Relaxed surfaces of HgBa2Se2 (P42/mcm)

Miller indices refer to the conventional cell with roughly a = 6.6 Å, c = 24.7 Å. A slab's termination, or an adsorbate's site, needn't be the most stable one. Unless it was free, the lattice is the bulk crystal's, which may come from another functional.

A (001) slab (12 Ba, 6 Hg and 12 Se atoms), relaxed in r2SCAN+rVV10 with the first 15 atoms held:
30
Lattice="6.5449 0 0 0 6.5449 0 0 0 37.5666" pbc="T T F"
Ba 1.634 1.634 14.062
Se 4.905 1.64 14.062
Se 1.64 4.905 14.062
Ba 4.911 4.911 14.062
Se 1.625 1.625 17.336
Ba 4.907 1.638 17.343
Ba 1.638 4.907 17.343
Se 4.92 4.92 17.336
Hg 3.272 0 20.223
Hg 0 3.272 20.223
Hg 3.272 3.272 20.223
Ba 1.638 1.638 23.103
Se 4.92 1.625 23.111
Se 1.625 4.92 23.111
Ba 4.907 4.907 23.103
Hg 3.272 0 7.882
Hg 0 3.272 7.882
Hg 3.272 3.272 7.944
Se 1.629 1.629 10.793
Ba 4.907 1.638 10.779
Ba 1.638 4.907 10.779
Se 4.916 4.916 10.793
Se 1.639 1.639 26.381
Ba 4.91 1.635 26.389
Ba 1.635 4.91 26.389
Se 4.906 4.906 26.381
Ba 1.637 1.637 29.64
Ba 4.908 4.908 29.64
Se 4.91 1.635 29.672
Se 1.635 4.91 29.672

A (001) slab (24 Ba, 12 Hg and 24 Se atoms), relaxed in r2SCAN+rVV10:
60
Lattice="6.5449 0 0 0 13.0899 0 0 0 40.4462" pbc="T T F"
Hg 2.519 12.64 7.816
Hg 0.258 10.377 7.884
Hg 3.521 9.638 7.957
Se 4.937 1.636 10.771
Ba 1.664 1.651 10.768
Se 1.66 4.912 10.773
Ba 4.931 4.901 10.782
Ba 1.653 8.168 10.79
Se 4.938 8.184 10.763
Ba 4.928 11.48 10.822
Se 1.659 11.443 10.878
Ba 1.655 4.912 14.049
Se 1.66 1.641 14.058
Ba 4.931 1.64 14.051
Se 4.926 4.914 14.05
Se 1.657 8.187 14.067
Ba 4.928 8.188 14.056
Ba 1.654 11.459 14.112
Se 4.926 11.456 14.093
Ba 1.654 1.647 17.341
Se 4.934 1.631 17.328
Se 1.641 4.922 17.328
Ba 4.923 4.911 17.335
Se 4.934 8.174 17.329
Ba 1.653 8.181 17.351
Se 1.64 11.468 17.378
Ba 4.923 11.457 17.374
Hg 3.263 0.006 20.231
Hg 6.544 3.248 20.211
Hg 3.275 3.278 20.211
Hg 3.282 6.551 20.216
Hg 0.001 9.793 20.235
Hg 3.27 9.823 20.236
Se 1.611 1.629 23.117
Ba 4.892 1.636 23.095
Ba 1.622 4.912 23.072
Se 4.905 4.923 23.068
Se 1.611 8.176 23.118
Ba 4.891 8.191 23.106
Ba 1.622 11.456 23.111
Se 4.904 11.467 23.118
Ba 4.891 4.914 26.334
Ba 1.617 1.643 26.39
Se 4.888 1.642 26.379
Se 1.619 4.911 26.354
Ba 1.614 8.185 26.395
Se 4.885 8.186 26.389
Se 1.618 11.459 26.396
Ba 4.89 11.457 26.397
Ba 1.617 4.935 29.624
Se 4.886 4.898 29.568
Se 1.607 1.639 29.684
Ba 4.892 1.623 29.656
Se 1.608 8.181 29.676
Ba 4.881 8.196 29.678
Ba 1.614 11.445 29.664
Se 4.885 11.457 29.673
Hg 3.024 3.093 32.489
Hg 6.287 3.832 32.563
Hg 4.026 6.095 32.63
